Relaxed structures from a DFT study of these cases:
- solid Cu(C9H27Si4)(C5H8N2) (C9H27Si4 has SMILES C[Si](C)(C)[Si-]([Si](C)(C)C)[Si](C)(C)C, C5H8N2 has SMILES Cn1[c-][n+](C)cc1); molecular crystal, 4 formula units per primitive cell
- gaseous Cu(C9H27Si4)(C5H8N2) (C9H27Si4 has SMILES C[Si](C)(C)[Si-]([Si](C)(C)C)[Si](C)(C)C, C5H8N2 has SMILES Cn1[c-][n+](C)cc1); 4 formula units per primitive cell

They can include metastable forms, forms that only their symmetry keeps from distorting, and reference structures, such as a clean host or a free molecule. Many lattices were held, and may come from another functional.

The crystal (Cu(C9H27Si4)(C5H8N2)), relaxed in rev-vdW-DF2 with the lattice free:
{"group": "C2/c", "cell": {"a": 31.767, "b": 8.624, "c": 22.482, "beta": 131.58}, "sites": [["C", "8f", 0.0077, 0.0514, 0.4111], ["C", "8f", 0.0515, 0.4163, 0.2317], ["C", "8f", 0.0527, 0.1508, 0.7381], ["C", "8f", 0.0607, 0.4737, 0.4965], ["C", "8f", 0.0722, 0.2039, 0.6251], ["C", "8f", 0.0867, 0.3773, 0.9287], ["C", "8f", 0.1159, 0.2809, 0.045], ["C", "8f", 0.1171, 0.2463, 0.9458], ["C", "8f", 0.1174, 0.2078, 0.3786], ["C", "8f", 0.1674, 0.049, 0.0556], ["C", "8f", 0.1785, 0.4559, 0.3655], ["C", "8f", 0.218, 0.3581, 0.6072], ["C", "8f", 0.2227, 0.1106, 0.9074], ["C", "8f", 0.2315, 0.1342, 0.7796], ["Cu", "8f", 0.1266, 0.2383, 0.1379], ["H", "8f", 0.0033, 0.1212, 0.4477], ["H", "8f", 0.0153, 0.4691, 0.4447], ["H", "8f", 0.0154, 0.336, 0.1967], ["H", "8f", 0.0154, 0.227, 0.702], ["H", "8f", 0.0222, 0.129, 0.3887], ["H", "8f", 0.0324, 0.2687, 0.582], ["H", "8f", 0.0407, 0.0364, 0.9499], ["H", "8f", 0.0444, 0.5, 0.7614], ["H", "8f", 0.0475, 0.0701, 0.7707], ["H", "8f", 0.0521, 0.4821, 0.1902], ["H", "8f", 0.0652, 0.4567, 0.8788], ["H", "8f", 0.068, 0.4893, 0.5511], ["H", "8f", 0.0801, 0.1327, 0.3481], ["H", "8f", 0.0801, 0.3638, 0.5004], ["H", "8f", 0.0841, 0.1557, 0.5927], ["H", "8f", 0.0898, 0.2241, 0.7819], ["H", "8f", 0.105, 0.287, 0.6695], ["H", "8f", 0.1163, 0.2945, 0.4138], ["H", "8f", 0.1271, 0.1886, 0.9137], ["H", "8f", 0.1448, 0.0511, 0.5157], ["H", "8f", 0.155, 0.1351, 0.4208], ["H", "8f", 0.1704, 0.4606, 0.8941], ["H", "8f", 0.1737, 0.0312, 0.1094], ["H", "8f", 0.1787, 0.4253, 0.5658], ["H", "8f", 0.1829, 0.4791, 0.8275], ["H", "8f", 0.189, 0.1979, 0.878], ["H", "8f", 0.1981, 0.2226, 0.7451], ["H", "8f", 0.2086, 0.0606, 0.0722], ["H", "8f", 0.2155, 0.2887, 0.646], ["H", "8f", 0.2188, 0.0341, 0.9428], ["H", "8f", 0.2192, 0.3995, 0.4131], ["H", "8f", 0.2206, 0.278, 0.5715], ["H", "8f", 0.2277, 0.3058, 0.1777], ["H", "8f", 0.2326, 0.0703, 0.7381], ["H", "8f", 0.2367, 0.328, 0.0504], ["N", "8f", 0.0866, 0.3963, 0.9897], ["N", "8f", 0.1344, 0.1898, 0.0167], ["Si", "8f", 0.0616, 0.0458, 0.673], ["Si", "8f", 0.1202, 0.3066, 0.3057], ["Si", "8f", 0.1344, 0.1391, 0.2382], ["Si", "8f", 0.2196, 0.0048, 0.3326]]}

A free molecule (14 C, 1 Cu, 35 H, 2 N and 4 Si atoms), relaxed in rev-vdW-DF2:
56
pbc="F F F"
H 4.294 4.498 2.356
H 2.764 4.006 4.622
H 2.836 2.27 -0.423
H 4.492 2.661 0.139
H 3.368 3.98 -0.332
H 0.127 1.403 3.581
H 0.091 2.922 4.533
H 1.21 1.596 4.996
H -2.041 2.822 -0.501
H -3.344 1.688 -0.082
H -3.421 2.6 -1.613
H -3.768 -0.872 -1.851
H -2.615 -1.278 -3.143
H -3.702 0.124 -3.326
H -1.463 2.078 -3.864
H -0.283 0.745 -3.814
H -0.038 2.183 -2.796
H -1.455 -4.012 -0.345
H -2.873 -3.096 -0.904
H -2.954 -4.025 0.616
H -3.828 -1.657 2.289
H -3.911 -0.673 0.807
H -2.975 -0.092 2.202
H -1.363 -3.225 3.063
H -0.448 -1.693 3.131
H 0.171 -3.052 2.168
H 2.622 -3.665 -1.122
H 1.134 -3.82 -0.154
H 2.395 -2.667 0.34
H -0.186 -1.88 -3.767
H -0.619 -3.244 -2.711
H 0.933 -3.255 -3.59
H 3.094 -0.276 -1.493
H 3.133 -1.294 -2.957
H 2.085 0.148 -2.898
Cu 0.821 1.05 0.948
C 3.449 3.837 2.509
C 2.699 3.595 3.621
C 1.871 2.298 1.944
N 2.931 3.04 1.503
N 1.747 2.659 3.257
C 3.443 2.989 0.14
C 0.735 2.116 4.152
C -2.741 2.079 -0.917
C -3.088 -0.442 -2.604
C -0.801 1.497 -3.199
C -2.302 -3.392 -0.01
C -3.248 -0.991 1.626
C -0.747 -2.524 2.472
C 1.879 -3.101 -0.532
C 0.217 -2.612 -3.048
C 2.476 -0.694 -2.305
Si -1.798 0.692 -1.799
Si -1.706 -1.88 0.968
Si 1.07 -1.751 -1.589
Si -0.37 -0.416 -0.294

A free molecule (14 C, 1 Cu, 35 H, 2 N and 4 Si atoms), relaxed in rev-vdW-DF2:
56
pbc="F F F"
H 1.971 4.528 4.414
H 4.44 3.672 3.47
H -0.448 2.975 4.179
H -0.673 2.528 2.458
H -0.488 4.252 2.917
H 3.691 1.019 0.784
H 4.841 1.133 2.153
H 4.811 2.414 0.897
H -2.63 2.341 -0.447
H -3.688 0.946 -0.764
H -3.536 2.24 -1.979
H -2.859 0.19 -4.088
H -2.87 -1.183 -2.95
H -1.44 -0.878 -3.963
H -0.089 2.793 -2.189
H -1.054 2.59 -3.677
H 0.406 1.6 -3.41
H -3.804 -1.662 -0.591
H -3.838 -2.992 0.593
H -2.792 -3.101 -0.847
H -3.333 -0.987 2.781
H -3.083 0.405 1.693
H -1.82 -0.044 2.866
H -1.6 -3.473 2.56
H -0.068 -2.562 2.472
H -0.479 -3.738 1.202
H 1.973 -3.142 0.468
H 3.079 -1.867 -0.086
H 3.017 -3.427 -0.95
H 0.715 -4.145 -2.783
H -0.747 -3.13 -2.896
H -0.399 -4.024 -1.398
H 2.53 -0.312 -2.742
H 2.61 -1.907 -3.538
H 1.21 -0.84 -3.81
Cu 0.93 1.018 0.882
C 2.223 3.795 3.657
C 3.434 3.375 3.194
C 1.833 2.222 2.059
N 1.266 3.083 2.956
N 3.175 2.421 2.225
C -0.172 3.224 3.144
C 4.197 1.707 1.472
C -2.98 1.65 -1.23
C -2.24 -0.39 -3.383
C -0.467 2.053 -2.912
C -3.181 -2.414 -0.08
C -2.582 -0.448 2.179
C -0.898 -2.971 1.873
C 2.407 -2.67 -0.428
C 0.062 -3.454 -2.222
C 1.932 -1.184 -3.052
Si -1.523 0.743 -2.041
Si -1.777 -1.6 0.902
Si 1.058 -1.979 -1.568
Si -0.251 -0.397 -0.425
